Relaxed surfaces of Bi3Ga5O12 (Ia-3d)

Miller indices refer to the conventional cell with roughly a = 12.5 Å. A slab's termination, or an adsorbate's site, needn't be the most stable one. Unless it was free, the lattice is the bulk crystal's, which may come from another functional.

A (210) slab (48 Bi, 80 Ga and 192 O atoms), relaxed in r2SCAN with the first 130 atoms held:
320
Lattice="12.5338 0 0 0 28.0264 0 0 0 25.5058" pbc="T T F"
O 3.523 3.952 10.637
O 2.744 17.965 10.637
O 8.12 0.403 10.729
O 1.281 9.749 10.743
O 10.681 14.416 10.729
O 4.986 23.763 10.743
Ga 0 8.408 10.793
Bi 6.267 8.408 10.793
Bi 0 22.421 10.793
Ga 6.267 22.421 10.793
O 8.755 7.978 11.013
O 10.045 21.991 11.013
O 5.622 6.086 11.064
O 7.548 10.446 11.091
O 0.645 20.099 11.064
O 11.253 24.459 11.091
O 0.645 6.782 11.412
O 5.622 20.795 11.412
O 12.145 1.369 11.498
Bi 1.567 2.803 11.494
Ga 4.7 2.803 11.494
Bi 7.834 2.803 11.494
Ga 10.967 2.803 11.494
O 12.145 4.237 11.49
Bi 3.133 6.306 11.494
Ga 9.4 6.306 11.494
Ga 3.133 9.809 11.494
Ga 9.4 9.809 11.494
Bi 3.133 13.313 11.494
Ga 9.4 13.313 11.494
O 6.656 15.382 11.498
Ga 1.567 16.816 11.494
Bi 4.7 16.816 11.494
Ga 7.834 16.816 11.494
Bi 10.967 16.816 11.494
O 6.656 18.25 11.49
Bi 3.133 20.319 11.494
Ga 9.4 20.319 11.494
Ga 3.133 23.822 11.494
Ga 9.4 23.822 11.494
Bi 3.133 27.326 11.494
Ga 9.4 27.326 11.494
O 5.622 12.836 11.575
O 0.645 26.85 11.575
O 11.253 9.173 11.896
O 0.645 13.533 11.924
O 7.548 23.186 11.896
O 5.622 27.546 11.924
O 10.045 11.64 11.974
O 8.755 25.654 11.974
O 4.986 9.869 12.245
Bi 0 11.211 12.194
Ga 6.267 11.211 12.194
O 1.281 23.882 12.245
Ga 0 25.224 12.194
Bi 6.267 25.224 12.194
O 8.12 5.203 12.258
O 10.681 19.216 12.258
O 3.523 1.653 12.351
O 2.744 15.666 12.351
O 5.878 3.66 12.643
O 0.389 17.673 12.643
O 2.489 11.292 12.67
O 3.778 25.306 12.67
O 10.681 6.356 12.835
O 8.12 20.369 12.835
O 9.79 2.807 12.928
Ga 0 5.605 12.895
Ga 6.267 5.605 12.895
O 2.744 8.404 12.862
O 9.011 16.82 12.928
Ga 0 19.619 12.895
Ga 6.267 19.619 12.895
O 3.523 22.417 12.862
O 1.853 4.854 12.955
O 4.414 18.868 12.955
O 6.656 7.551 13.147
O 8.755 13.931 13.12
O 12.145 21.564 13.147
O 10.045 27.945 13.12
O 9.011 9.557 13.439
O 9.79 23.571 13.439
O 7.548 1.342 13.545
O 4.414 6.008 13.532
O 11.253 15.355 13.545
O 1.853 20.021 13.532
Bi 0 0 13.596
Ga 6.267 0 13.596
Ga 0 14.013 13.596
Bi 6.267 14.013 13.596
O 3.778 13.583 13.816
O 2.489 27.597 13.816
O 1.281 2.038 13.894
O 6.912 11.691 13.866
O 4.986 16.051 13.894
O 11.889 25.704 13.866
O 11.889 12.387 14.215
O 6.912 26.401 14.215
Ga 3.133 1.401 14.296
Ga 9.4 1.401 14.296
Ga 3.133 4.905 14.296
Bi 9.4 4.905 14.296
O 0.389 6.974 14.3
Ga 1.567 8.408 14.296
Bi 4.7 8.408 14.296
Ga 7.834 8.408 14.296
Bi 10.967 8.408 14.296
O 0.389 9.842 14.292
Ga 3.133 11.911 14.296
Bi 9.4 11.911 14.296
Ga 3.133 15.415 14.296
Ga 9.4 15.415 14.296
Ga 3.133 18.918 14.296
Bi 9.4 18.918 14.296
O 5.878 20.987 14.3
Bi 1.567 22.421 14.296
Ga 4.7 22.421 14.296
Bi 7.834 22.421 14.296
Ga 10.967 22.421 14.296
O 5.878 23.855 14.292
Ga 3.133 25.924 14.296
Bi 9.4 25.924 14.296
O 11.889 4.429 14.378
O 6.912 18.442 14.378
O 4.986 0.765 14.699
O 6.912 5.125 14.726
O 1.281 14.778 14.699
O 11.889 19.138 14.726
O 3.778 3.233 14.777
O 2.489 17.246 14.777
O 7.634 8.433 6.693
O 11.167 22.446 6.693
O 4.429 7.607 7.228
O 1.838 21.62 7.228
O 3.614 11.614 7.382
O 2.653 25.627 7.382
O 8.745 5.491 7.454
Ga 6.036 8.275 7.482
O 11.967 10.445 7.456
O 10.056 19.504 7.454
Ga 0.231 22.288 7.482
O 6.834 24.458 7.456
O 8.589 2.67 7.614
O 10.211 16.683 7.614
O 3.506 2.516 7.948
Bi 6.446 2.696 7.917
Ga 0.19 8.942 7.94
O 1.955 8.921 7.912
O 2.761 16.529 7.948
Bi 12.355 16.709 7.917
O 4.312 22.934 7.912
Ga 6.076 22.955 7.94
O 11.254 4.041 8.041
Bi 8.937 7.429 8.018
O 9.786 12.499 8.025
O 7.547 18.054 8.041
Bi 9.863 21.443 8.018
O 9.015 26.512 8.025
O 5.022 4.674 8.327
O 1.245 18.688 8.327
O 6.953 0.584 8.366
Ga 12.364 2.679 8.389
O 11.848 14.597 8.366
Ga 6.436 16.692 8.389
Ga 3.211 7.683 8.533
Bi 1.903 11.41 8.496
Ga 3.056 21.696 8.533
Bi 4.364 25.424 8.496
Bi 9.159 0.686 8.568
O 11.915 1.02 8.555
Ga 9.35 4.139 8.581
Bi 9.642 14.699 8.568
O 6.886 15.033 8.555
Ga 9.451 18.153 8.581
Ga 4.805 11.204 8.676
Ga 1.462 25.217 8.676
Ga 3.264 4.232 8.768
O 5.842 9.688 8.751
Bi 7.998 11.369 8.848
Ga 11.027 11.362 8.753
Ga 3.003 18.245 8.768
O 0.425 23.702 8.751
Ga 7.773 25.375 8.753
Bi 10.803 25.382 8.848
Ga 3.228 1.058 8.862
O 6.896 7.128 8.899
O 6.003 12.518 8.893
Ga 3.039 15.071 8.862
O 11.905 21.141 8.899
O 0.263 26.531 8.893
O 2.547 5.993 9.038
O 3.72 20.006 9.038
O 11.907 7.877 9.121
O 6.893 21.89 9.121
O 1.229 3.535 9.191
O 5.038 17.549 9.191
O 1.942 13.691 9.319
O 4.325 27.704 9.319
Ga 6.214 5.475 9.41
Ga 0.053 19.488 9.41
O 7.42 4.063 9.522
Bi 12.263 5.508 9.482
O 11.381 18.076 9.522
Bi 6.537 19.521 9.482
O 9.809 10.269 9.648
O 8.992 24.282 9.648
O 12.227 12.114 9.941
O 6.573 26.127 9.941
O 10.1 5.568 9.953
Ga 6.303 13.979 10.026
O 8.701 19.581 9.953
Ga 12.498 27.992 10.026
Ga 6.265 0.004 10.062
O 1.874 0.8 10.066
O 9.763 2.782 10.118
O 3.464 11.211 10.101
Ga 0.002 14.017 10.062
O 4.393 14.813 10.066
O 9.038 16.795 10.118
O 2.803 25.225 10.101
O 8.113 13.161 10.22
O 10.687 27.174 10.22
O 5.75 1.918 10.279
O 3.716 8.268 10.306
O 0.517 15.931 10.279
O 2.551 22.281 10.306
Ga 0.078 2.831 15.013
Ga 6.189 16.844 15.013
Bi 6.299 2.844 15.12
O 9.039 7.267 15.141
Bi 12.502 16.857 15.12
O 9.762 21.28 15.141
O 4.338 10.838 15.199
O 1.929 24.851 15.199
O 11.247 1.605 15.331
O 7.554 15.619 15.331
O 8.762 2.928 15.504
O 6.733 9.23 15.549
O 10.038 16.941 15.504
O 12.067 23.244 15.549
O 9.167 0.001 15.625
O 1.804 12.047 15.599
O 9.634 14.014 15.625
O 4.463 26.06 15.599
O 2.753 8.475 15.669
Ga 12.519 11.17 15.743
O 3.514 22.488 15.669
Ga 6.282 25.183 15.743
O 10.67 10.344 15.773
Ga 6.327 11.249 15.775
O 8.131 24.357 15.773
Ga 12.474 25.262 15.775
O 5.967 13.17 15.903
O 0.3 27.183 15.903
O 2.688 5.529 16.044
O 3.579 19.543 16.044
O 2.816 1.173 16.228
O 3.451 15.186 16.228
Bi 0.149 5.636 16.306
O 5.07 7.079 16.347
Bi 6.118 19.649 16.306
O 1.197 21.092 16.347
Ga 6.257 5.632 16.398
O 8.17 11.46 16.41
Ga 0.01 19.645 16.398
O 10.631 25.474 16.41
O 0.981 3.515 16.451
O 5.286 17.529 16.451
Ga 7.68 0.045 16.571
Ga 11.121 14.058 16.571
O 11.253 7.591 16.787
O 7.547 21.604 16.787
O 6.663 1.444 16.904
Bi 3.143 3.4 16.944
O 5.35 4.109 16.854
O 10.074 5.171 16.862
Ga 9.232 10.103 16.874
Bi 1.565 13.817 16.871
O 12.138 15.458 16.904
Bi 3.124 17.413 16.944
O 0.917 18.122 16.854
O 8.727 19.185 16.862
Ga 9.569 24.116 16.874
Bi 4.702 27.83 16.871
Ga 9.255 6.971 17.018
Ga 3.144 7.242 17.017
O 12.088 12.615 16.991
Ga 4.73 13.985 17.039
Ga 9.545 20.984 17.018
Ga 3.123 21.255 17.017
O 6.712 26.628 16.991
Ga 1.536 27.998 17.039
Ga 9.59 3.435 17.062
Ga 9.211 17.449 17.062
O 0.628 10.137 17.233
O 5.639 24.151 17.233
Bi 11.1 0.473 17.34
Bi 3.416 10.628 17.273
Bi 7.701 14.487 17.34
Bi 2.851 24.642 17.273
Ga 0.165 8.481 17.438
Ga 6.102 22.494 17.438
O 7.542 6.355 17.467
O 5.586 10.618 17.473
O 11.259 20.368 17.467
O 0.681 24.631 17.473
O 1.342 7.122 17.719
O 3.503 12.811 17.702
O 4.925 21.135 17.719
O 2.764 26.824 17.702
Bi 6.121 8.491 17.808
O 8.911 8.663 17.824
Bi 0.145 22.505 17.808
O 9.89 22.677 17.824
O 0.442 1.005 18.024
O 5.825 15.018 18.024
O 10.147 2.212 18.158
O 3.956 8.392 18.237
O 8.653 16.225 18.158
O 2.311 22.405 18.237

A (310) slab (36 Bi, 60 Ga and 144 O atoms), relaxed in r2SCAN with the first 101 atoms held:
240
Lattice="12.5338 0 0 -6.2669 19.8177 0 0 0 27.7338" pbc="T T F"
O -1.853 9.42 11.575
O 7.548 0.573 11.66
Bi 3.133 3.468 11.653
Ga 9.4 3.468 11.653
O 3.523 12.675 11.721
Bi 0 18.331 11.653
Ga 6.267 18.331 11.653
O 5.622 3.008 11.802
O 2.489 17.937 11.932
O 0.645 3.747 12.048
O 8.12 10.644 11.983
Ga 3.133 0 12.149
Ga 9.4 0 12.149
Ga 0 9.909 12.149
Ga 6.267 9.909 12.149
O -0.389 11.87 12.123
O -2.744 13.898 12.129
O 2.744 5.919 12.169
O 0.389 7.947 12.175
O -0.645 16.071 12.25
O 4.414 9.174 12.314
O 10.045 1.881 12.365
O 6.912 16.809 12.496
Bi 0 1.486 12.644
Ga 6.267 1.486 12.644
O 9.011 7.143 12.577
Bi -3.133 16.35 12.644
Ga 3.133 16.35 12.644
O 4.986 19.244 12.637
O 1.853 10.398 12.722
O 4.986 0.165 12.884
O 5.878 14.3 12.933
O 2.489 1.635 13.104
Ga -1.567 12.881 13.14
Bi 1.567 12.881 13.14
Ga 4.7 12.881 13.14
Bi 7.834 12.881 13.14
O 8.755 4.311 13.175
O 5.878 11.463 13.346
O -1.281 5.78 13.396
Ga 0 4.459 13.635
Bi 6.267 4.459 13.635
O 4.986 6.519 13.642
Ga 3.133 9.413 13.635
Bi 9.4 9.413 13.635
O 1.853 15.365 13.557
O -3.523 18.62 13.702
O 6.912 8.954 13.783
O 3.778 4.065 13.914
O -0.645 9.692 14.029
O 4.414 16.589 13.965
O 9.011 0.026 14.11
Ga 3.133 5.945 14.13
Ga 9.4 5.945 14.13
Ga 0 15.854 14.13
Ga 6.267 15.854 14.13
O 0.389 17.816 14.105
O 6.912 2.198 14.231
O -2.744 11.865 14.151
O -0.389 13.893 14.156
O 2.489 7.826 14.347
O -4.414 15.119 14.296
O -0.645 2.937 14.478
Ga 3.133 2.477 14.626
Bi 9.4 2.477 14.626
O 1.281 5.372 14.619
Bi 0 7.432 14.626
Ga 6.267 7.432 14.626
O 3.523 13.088 14.559
O -1.853 16.343 14.704
O 0.389 0.428 14.915
O 7.548 6.111 14.865
O 10.045 7.58 15.086
Ga -4.7 18.827 15.121
Bi -1.567 18.827 15.121
Ga 1.567 18.827 15.121
Bi 4.7 18.827 15.121
O 3.778 10.256 15.157
O 6.656 17.408 15.328
O 1.281 11.725 15.377
O 4.414 1.493 15.539
Ga 0 10.404 15.617
Bi 6.267 10.404 15.617
O 7.548 12.464 15.624
Ga -3.133 15.359 15.617
Bi 3.133 15.359 15.617
O 9.79 4.748 15.684
O 5.622 14.899 15.765
O 1.853 2.717 15.947
O 8.755 10.01 15.896
O 0.645 15.638 16.011
O 6.656 0.02 16.138
Ga 0 1.982 16.112
Ga 6.267 1.982 16.112
O 5.878 3.943 16.086
O 3.523 5.971 16.092
Ga -3.133 11.891 16.112
Ga 3.133 11.891 16.112
O 2.744 17.81 16.132
O 5.622 8.144 16.213
O 10.681 1.247 16.278
O 10.245 6.386 7.246
O 7.705 7.729 7.525
O 2.74 6.183 7.707
Bi -0.172 6.328 7.696
O 3.588 1.249 7.825
O 1.248 8.472 7.755
Bi -3.138 11.344 7.784
O 11.864 0.018 8.017
O -0.883 10.879 8.026
Ga 6.663 6.395 8.125
O 7.283 11.779 8.169
O -0.707 4.285 8.348
Ga 9.437 7.703 8.306
Ga 2.932 7.944 8.332
O 9.752 2.136 8.352
O 3.901 9.549 8.438
O -4.318 18.226 8.413
Bi 9.628 4.29 8.526
O 6.963 4.729 8.481
O 5.204 7.289 8.722
Bi 6.079 9.33 8.691
Ga -0.026 9.389 8.651
Ga 6.481 18.511 8.725
Ga 3.078 4.854 8.786
Bi 1.843 1.36 8.906
O -1.178 7.946 8.943
O 9.095 9.594 8.961
O 5.948 2.37 9.14
Ga 4.735 0.996 9.208
Ga 10.944 1.085 9.218
O 1.892 3.546 9.322
O 2.359 12.296 9.259
Bi 7.721 1.18 9.396
Ga 6.343 12.377 9.594
O 4.983 13.693 9.564
O -0.377 19.491 9.639
Bi 0.142 12.318 9.657
O -1.327 14.49 9.701
O 9 6.729 9.847
O -2.752 12.077 9.779
Bi 2.941 17.435 9.801
Ga -3.443 17.481 9.769
O 0.895 16.82 9.931
O 4.391 4.698 9.995
O 5.637 17.586 10.023
Ga -0.045 3.967 10.141
Ga 6.277 3.988 10.121
O 0.496 5.871 10.068
O -3.852 15.757 10.147
O -0.363 2.043 10.23
O 2.728 7.908 10.225
O 0.651 10.174 10.248
Ga 3.159 13.71 10.236
O 3.546 19.719 10.225
Ga -3.029 13.965 10.29
O 8.098 3.149 10.397
Bi 3.108 10.45 10.442
O 5.637 10.86 10.429
O 3.354 1.228 10.543
O 7.555 13.431 10.611
O 10.595 4.458 10.652
Ga -3.132 10.399 10.658
Ga -0.003 15.355 10.653
O 1.314 14.073 10.846
Bi 6.178 15.21 10.785
O 6.707 8.444 10.878
O 3.654 15.627 10.958
O -2.483 18.17 11.119
Ga 1.525 6.917 11.198
Ga 7.793 6.953 11.209
O -4.923 19.473 11.212
O 6.625 5.547 11.317
Bi -1.604 6.888 11.253
Bi 4.668 7.02 11.34
O 0.74 8.882 16.313
O -2.599 13.799 16.435
O -3.502 19.182 16.426
O -1.268 11.38 16.505
Ga 6.298 13.388 16.645
O 8.167 2.283 16.675
Bi 3.225 8.421 16.666
Ga 9.376 8.39 16.698
Bi 0.108 13.306 16.659
O -0.309 6.449 16.912
O 5.011 12.083 16.878
Bi 1.626 4.783 17.004
O 2.494 13.594 17.022
O -0.306 3.647 17.074
Ga -1.526 5.005 17.133
O -3.767 16.383 17.066
Ga 4.788 4.983 17.152
Bi 8.021 5.183 17.335
O -1.266 17.771 17.273
Ga 9.277 1.099 17.449
O 8.058 7.381 17.448
O 4.954 18.472 17.515
O 2.718 10.625 17.554
Bi 6.502 16.269 17.581
Ga -0.016 16.393 17.576
O 0.614 1.141 17.739
Bi 3.389 1.662 17.739
O -1.739 8.767 17.755
O 5.563 1.618 17.9
O 3.546 3.855 17.95
Ga 0.057 8.056 17.914
Ga -3.187 18.063 17.92
Ga 6.241 7.898 17.982
O 6.672 9.78 17.952
O 7.16 14.248 17.975
O 3.565 16.039 17.987
Ga 2.944 17.82 18.018
O 5.938 6.015 18.144
O -3.501 11.897 18.058
Ga 6.406 19.344 18.159
O -0.818 14.922 18.344
O 9.819 5.169 18.457
O 1.855 7.425 18.491
O 1.141 17.457 18.47
O 2.656 19.625 18.572
O 4.486 8.271 18.727
O 0.619 12.277 18.714
Bi -3.097 13.979 18.713
O -4.958 18.07 18.698
Bi -0.211 19.409 18.655
Ga 2.899 14.46 18.794
Ga 1.547 10.726 19.003
O -2.358 19.336 19.003
Bi -1.738 10.54 19.135
Ga 7.785 10.722 19.102
O 0.252 9.409 19.2
Bi 4.798 11.625 19.254
O 4.343 13.605 19.424
Ga 2.921 8.427 19.598
Ga -0.009 13.786 19.721
O 9.034 9.724 19.906
O 6.738 11.959 19.869
O 1.526 14.651 19.961
O -1.644 13.122 20.137
O 2.654 10.023 20.347

A (110) slab (24 Bi, 40 Ga and 96 O atoms), relaxed in r2SCAN with the first 84 atoms held:
160
Lattice="10.8546 0 0 -3.6182 10.2338 0 0 0 32.1855" pbc="T T F"
O 7.709 1.434 11.661
O 4.955 8.799 11.661
O 2.731 2.383 11.842
O -0.922 7.851 11.842
Bi 2.714 0 12.292
Ga 4.523 2.558 12.292
Bi 6.332 5.117 12.292
Ga -2.714 7.675 12.292
O 4.955 0.811 12.741
O -3.146 9.423 12.741
O -0.592 5.046 12.922
O 2.401 5.188 12.922
Ga 8.141 1.919 13.4
Bi 0.905 3.198 13.4
Bi 0.905 7.036 13.4
Ga 4.523 8.315 13.4
O 9.932 1.442 13.473
O 2.731 8.792 13.473
O 4.835 3.779 13.653
O 7.828 6.454 13.653
O 7.828 3.708 13.776
O 4.835 6.525 13.776
O 1.667 1.091 14.327
O 0.142 9.143 14.327
Ga 0 0 14.507
Ga 5.427 0 14.507
Ga -1.809 5.117 14.507
Ga 3.618 5.117 14.507
O 7.094 1.091 14.688
O 5.57 9.143 14.688
O 2.401 3.708 15.239
O -0.592 6.525 15.239
O -0.592 3.779 15.361
O 2.401 6.454 15.361
O 4.505 1.442 15.542
O -2.696 8.792 15.542
Ga 2.714 1.919 15.615
Bi 6.332 3.198 15.615
Bi 6.332 7.036 15.615
Ga -0.905 8.315 15.615
O 4.835 5.046 16.093
O 7.828 5.188 16.093
O 10.382 0.811 16.273
O 2.282 9.423 16.273
Bi 8.141 0 16.723
Ga -0.905 2.558 16.723
Bi 0.905 5.117 16.723
Ga 2.714 7.675 16.723
O 8.159 2.383 17.173
O 4.505 7.851 17.173
O 2.282 1.434 17.353
O -0.473 8.799 17.353
Bi 4.523 0.64 17.831
Ga 4.523 4.477 17.831
Ga 8.141 5.757 17.831
Bi -2.714 9.594 17.831
O 5.57 2.947 17.904
O 7.094 7.287 17.904
O 0.142 3.26 18.085
O 1.667 6.974 18.085
O 2.731 4.176 18.207
O -0.922 6.058 18.207
O 6.764 0.623 18.758
O 5.9 9.61 18.758
Ga 1.809 2.558 18.939
Ga 7.236 2.558 18.939
Ga 0 7.675 18.939
Ga 5.427 7.675 18.939
O 7.709 4.493 19.119
O 4.955 5.74 19.119
O 0.887 0.941 19.67
O 0.922 9.292 19.67
O 3.476 1.857 19.793
O -1.667 8.377 19.793
Ga 9.95 0.64 20.047
O 8.903 2.17 19.974
Bi -0.905 4.477 20.047
Bi 2.714 5.757 20.047
O 3.761 8.064 19.974
Ga 2.714 9.594 20.047
O 1.336 3.682 20.524
O 0.473 6.551 20.524
O 6.314 2.734 20.705
O 6.349 7.5 20.705
O 10.601 0.609 7.443
O -1.35 4.007 7.503
Ga -0.718 2.373 7.982
O 3.004 6.051 7.959
Bi 4.832 10.087 7.982
Bi 0.796 5.13 8.136
O 0.92 2.971 8.434
O 0.78 7.744 8.397
O 6.735 3.674 8.494
Bi 8.015 5.348 8.598
O 5.899 6.395 8.575
Ga -2.862 9.825 8.725
Bi 4.594 4.685 8.771
O -1.909 8.328 8.827
Ga 2.459 7.478 8.939
O 3.414 2.191 8.964
O 8.803 1.637 9.161
Ga 4.466 0.867 9.302
O 6.27 0.906 9.262
O 3.887 8.554 9.266
O 6.275 9.217 9.305
Ga -0.42 7.904 9.822
O -0.47 5.827 9.875
Ga 7.154 2.548 9.984
Ga 1.865 2.571 10.032
O 2.109 4.503 10.003
Ga 5.552 7.575 10.054
O 1.239 0.697 10.176
O 0.363 9.688 10.345
O 8.189 4.228 10.612
O 4.564 5.88 10.751
O 2.052 7.321 10.877
O 5.593 3.2 10.956
O 7.061 6.953 11.027
Ga -0.914 4.537 11.145
Bi 10.011 0.671 11.248
O 0.033 2.927 11.162
Ga 2.792 5.665 11.217
Bi 2.827 9.654 11.249
Bi 6.344 5.139 20.913
Bi 2.751 0.013 21.141
Ga 4.553 2.571 21.11
Ga 8.104 7.726 21.137
O 4.16 4.349 21.517
O 8.556 5.975 21.574
O 9.622 0.018 21.717
O 2.85 10.102 21.825
Ga 0.924 3.162 22.305
Ga 0.88 6.973 22.284
O -0.821 3.799 22.405
O 2.656 6.476 22.39
O 4.117 1.527 22.584
Bi 8.348 1.856 22.63
O 0.353 8.721 22.592
O -2.396 8.884 22.622
Bi 4.14 8.377 22.69
O 1.32 1.363 22.771
Ga 3.633 4.991 23.233
Ga -1.808 5.249 23.273
Ga 7.052 10.21 23.264
O 2.103 3.934 23.473
O 7.559 4.02 23.495
O 5.117 6.156 23.535
O -0.235 6.325 23.608
Ga 1.801 10.233 23.56
O 9.743 1.334 24.09
O 6.516 1.492 24.133
Ga 6.134 3.223 24.222
Ga 6.549 7.015 24.196
O 2.776 8.789 24.175
O 6.205 8.755 24.182
Bi -0.943 8.314 24.309
Bi 2.907 1.984 24.418
O 4.455 3.708 24.515
O 8.199 6.461 24.496
O 3.883 0.035 24.702

A (110) slab (36 Bi, 60 Ga and 144 O atoms), relaxed in r2SCAN with the first 84 atoms held:
240
Lattice="10.8546 0 0 -3.6182 10.2338 0 0 0 41.0482" pbc="T T F"
O 4.835 5.046 16.093
O 7.828 5.188 16.093
O 10.382 0.811 16.273
O 2.282 9.423 16.273
Bi 8.141 0 16.723
Ga -0.905 2.558 16.723
Bi 0.905 5.117 16.723
Ga 2.714 7.675 16.723
O 8.159 2.383 17.173
O 4.505 7.851 17.173
O 2.282 1.434 17.353
O -0.473 8.799 17.353
Bi 4.523 0.64 17.831
Ga 4.523 4.477 17.831
Ga 8.141 5.757 17.831
Bi -2.714 9.594 17.831
O 5.57 2.947 17.904
O 7.094 7.287 17.904
O 0.142 3.26 18.085
O 1.667 6.974 18.085
O 2.731 4.176 18.207
O -0.922 6.058 18.207
O 6.764 0.623 18.758
O 5.9 9.61 18.758
Ga 1.809 2.558 18.939
Ga 7.236 2.558 18.939
Ga 0 7.675 18.939
Ga 5.427 7.675 18.939
O 7.709 4.493 19.119
O 4.955 5.74 19.119
O 0.887 0.941 19.67
O 0.922 9.292 19.67
O 3.476 1.857 19.793
O -1.667 8.377 19.793
Ga 9.95 0.64 20.047
O 8.903 2.17 19.974
Bi -0.905 4.477 20.047
Bi 2.714 5.757 20.047
O 3.761 8.064 19.974
Ga 2.714 9.594 20.047
O 1.336 3.682 20.524
O 0.473 6.551 20.524
O 6.314 2.734 20.705
O 6.349 7.5 20.705
Bi 2.714 0 21.154
Ga 4.523 2.558 21.154
Bi 6.332 5.117 21.154
Ga -2.714 7.675 21.154
O 4.091 4.306 21.604
O 8.573 5.928 21.604
O 9.637 0.071 21.785
O 3.026 10.163 21.785
Bi 8.141 1.919 22.262
Ga 0.905 3.198 22.262
O -0.887 3.675 22.335
O 2.696 6.559 22.335
Ga 0.905 7.036 22.262
Bi 4.523 8.315 22.262
O 4.21 1.337 22.516
O -2.401 8.896 22.516
O 1.217 1.408 22.639
O 0.592 8.825 22.639
O 7.379 4.026 23.189
O 5.285 6.207 23.189
Ga 0 0 23.37
Ga 5.427 0 23.37
Ga -1.809 5.117 23.37
Ga 3.618 5.117 23.37
O 1.951 4.026 23.551
O -0.142 6.207 23.551
O 6.645 1.408 24.101
O 6.019 8.825 24.101
O 9.637 1.337 24.224
O 3.026 8.896 24.224
O 4.54 3.675 24.405
O 8.123 6.559 24.405
Bi 2.714 1.919 24.478
Ga 6.332 3.198 24.478
Ga 6.332 7.036 24.478
Bi -0.905 8.315 24.478
O 4.21 0.071 24.955
O -2.401 10.163 24.955
O -1.336 4.306 25.136
O 3.146 5.928 25.136
O 10.546 0.624 7.403
O -1.377 4.009 7.464
Ga -0.739 2.377 7.953
O 2.975 6.049 7.963
Bi 4.753 10.113 8.003
Bi 0.754 5.136 8.104
O 0.892 2.985 8.43
O 0.762 7.731 8.408
O 6.716 3.671 8.497
Bi 7.988 5.346 8.555
O 5.867 6.401 8.579
O -1.938 8.369 8.688
Ga -2.917 9.851 8.673
Bi 4.552 4.691 8.751
O 3.413 2.205 8.938
Ga 2.432 7.452 8.978
O 6.294 0.907 9.208
O 8.806 1.662 9.168
Ga 4.494 0.903 9.29
O 3.858 8.546 9.275
O 6.234 9.239 9.308
Ga -0.498 7.966 9.749
O -0.524 5.793 9.804
Ga 7.152 2.531 9.974
Ga 1.865 2.568 10.007
O 2.083 4.5 10.03
O 1.207 0.709 10.133
Ga 5.525 7.585 10.051
O 0.352 9.729 10.315
O 8.145 4.251 10.616
O 4.556 5.822 10.752
O 2.09 7.302 10.899
O 5.582 3.149 10.973
O 7.036 6.961 11.025
Ga -0.936 4.543 11.114
Bi 10.016 0.682 11.241
O -0.015 2.915 11.167
Ga 2.79 5.626 11.27
Bi 2.831 9.595 11.286
O 7.725 1.444 11.639
O -0.99 7.89 11.652
O 4.891 8.718 11.686
O 2.713 2.361 11.824
Bi 6.364 5.079 12.174
Ga 4.502 2.556 12.333
Ga 8.125 7.692 12.291
Bi -0.877 10.233 12.27
O 4.894 0.802 12.798
O -3.169 9.433 12.764
O -0.607 5.089 12.873
O 2.373 5.181 12.992
Ga 8.131 1.917 13.386
Bi 0.853 3.183 13.377
Bi 0.884 7.015 13.397
Ga 4.531 8.276 13.439
O 9.928 1.441 13.489
O 2.743 8.81 13.476
O 4.809 3.764 13.687
O 7.856 6.473 13.671
O 7.851 3.702 13.759
O 4.832 6.492 13.776
O 1.648 1.115 14.345
O 0.148 9.101 14.31
Ga 5.413 0.001 14.524
Ga 3.619 5.107 14.529
Ga 9.034 5.112 14.479
Ga -3.609 10.229 14.521
O 7.08 1.097 14.675
O 5.571 9.139 14.707
O -0.536 6.539 15.162
O 2.383 3.732 15.281
O 2.364 6.497 15.322
O -0.599 3.791 15.356
O -2.686 8.784 15.55
O 4.492 1.438 15.559
Ga 2.7 1.941 15.621
Bi 6.315 3.197 15.593
Bi 6.355 7.014 15.592
Ga -0.899 8.316 15.617
Ga -0.894 2.561 25.576
Bi 0.907 5.11 25.581
Ga 2.695 7.675 25.583
Bi 4.512 10.232 25.588
O 0.895 2.73 26.03
O 0.904 7.499 26.03
O 6.765 3.665 26.226
O 5.907 6.554 26.219
Ga 4.553 0.681 26.676
O 3.495 2.205 26.735
Bi 4.518 4.499 26.68
Bi 8.161 5.75 26.694
O -1.693 8.024 26.728
Ga -2.75 9.55 26.673
O 3.755 8.377 26.947
O 8.922 1.865 26.957
O 6.337 0.94 27.065
O 6.325 9.291 27.105
O 2.258 4.531 27.571
O -0.47 5.711 27.669
Ga 7.224 2.546 27.814
Ga 1.808 2.63 27.816
Ga -0.008 7.629 27.818
Ga 5.427 7.65 27.83
O 1.381 0.606 27.929
O 0.409 9.645 27.933
O 4.499 6.022 28.52
O 8.138 4.178 28.582
O 5.603 3.293 28.717
O 7.094 6.942 28.658
O 0.085 2.908 28.786
O 1.712 7.367 28.752
Bi 9.967 0.837 28.854
Ga 2.675 5.8 28.871
Bi 2.76 9.416 28.907
Ga -0.897 4.472 29.001
O 7.774 1.418 29.376
O 2.786 2.334 29.454
O -0.997 7.932 29.454
O 4.827 8.618 29.457
Bi 2.731 0.011 29.681
Ga 4.499 2.584 30.017
Bi 6.404 5.079 30
Ga 8.12 7.72 29.988
O -3.074 9.484 30.421
O 4.921 0.85 30.475
O 2.382 5.181 30.546
O -0.783 4.998 30.75
Ga 8.089 1.815 31.157
O 9.881 1.384 31.283
Ga 4.491 8.221 31.258
O 2.747 8.866 31.306
O 7.583 3.574 31.467
O 4.821 3.748 31.495
O 7.734 6.671 31.479
Bi 1.054 6.963 31.558
Bi 0.513 3.225 31.705
O 4.891 6.446 31.779
Ga 5.395 0.115 32.147
Ga 3.414 5.094 32.113
Ga 7.22 10.106 32.106
O 5.695 9.036 32.366
O 0.318 9.103 32.435
O 6.976 1.183 32.484
Ga 9.018 5.12 32.464
O 1.374 1.125 32.566
O 2.576 3.619 33.031
O 2.401 6.377 32.992
O -0.746 6.613 33.043
Ga 2.915 1.871 33.11
O -0.854 3.696 33.138
Ga -1.138 8.347 33.134
Bi 6.267 3.181 33.175
Bi 6.522 7.098 33.323
O 4.562 1.323 33.399
O -2.805 8.849 33.418
O 7.476 5.132 33.574
